Relaxed structures: MnHfSb2

Films of MnHfSb2 with (10-10) faces were cut to different thicknesses. Each has the bulk's composition, and bare surfaces. The in-plane lattice was held at the bulk's, and all atoms relaxed.

The (10-10) surface of MnHfSb2 (P-3m1), 3.4 Å film, spin-polarized, relaxed in PBEsol:
4
Lattice="3.9623 0 0 0 6.2918 0 0 0 15.287" pbc="T T F"
Sb 0 1.738 6.555
Hf 1.981 0 7.643
Mn 1.981 3.146 7.643
Sb 0 4.554 8.732

The (10-10) surface of MnHfSb2 (P-3m1), 6.9 Å film, spin-polarized, relaxed in PBEsol:
8
Lattice="3.9623 0 0 0 6.2918 0 0 0 18.7174" pbc="T T F"
Sb 0 1.714 6.373
Hf 1.981 0.163 7.749
Mn 1.981 3.006 7.677
Sb 0 4.539 8.611
Sb 1.981 1.753 10.106
Mn 0 3.286 11.04
Hf 0 6.129 10.968
Sb 1.981 4.578 12.345

The (10-10) surface of MnHfSb2 (P-3m1), 10.3 Å film, spin-polarized, relaxed in PBEsol:
12
Lattice="3.9623 0 0 0 6.2918 0 0 0 22.1478" pbc="T T F"
Sb 0 1.695 6.379
Mn 1.981 3.06 7.613
Hf 1.981 0.124 7.739
Sb 0 4.541 8.707
Sb 1.981 1.769 9.988
Hf 0 0 11.074
Mn 0 3.146 11.074
Sb 1.981 4.523 12.16
Sb 0 1.751 13.441
Hf 1.981 6.168 14.408
Mn 1.981 3.232 14.535
Sb 0 4.597 15.769

The (10-10) surface of MnHfSb2 (P-3m1), 13.7 Å film, spin-polarized, relaxed in PBEsol:
16
Lattice="3.9623 0 0 0 6.2918 0 0 0 25.5783" pbc="T T F"
Sb 0 1.688 6.376
Mn 1.981 3.045 7.62
Hf 1.981 0.123 7.737
Sb 0 4.533 8.708
Sb 1.981 1.755 9.998
Mn 0 3.18 11.041
Hf 0 6.265 11.094
Sb 1.981 4.515 12.232
Sb 0 1.776 13.346
Hf 1.981 0.027 14.484
Mn 1.981 3.112 14.537
Sb 0 4.537 15.58
Sb 1.981 1.758 16.871
Hf 0 6.169 17.841
Mn 0 3.247 17.958
Sb 1.981 4.604 19.202
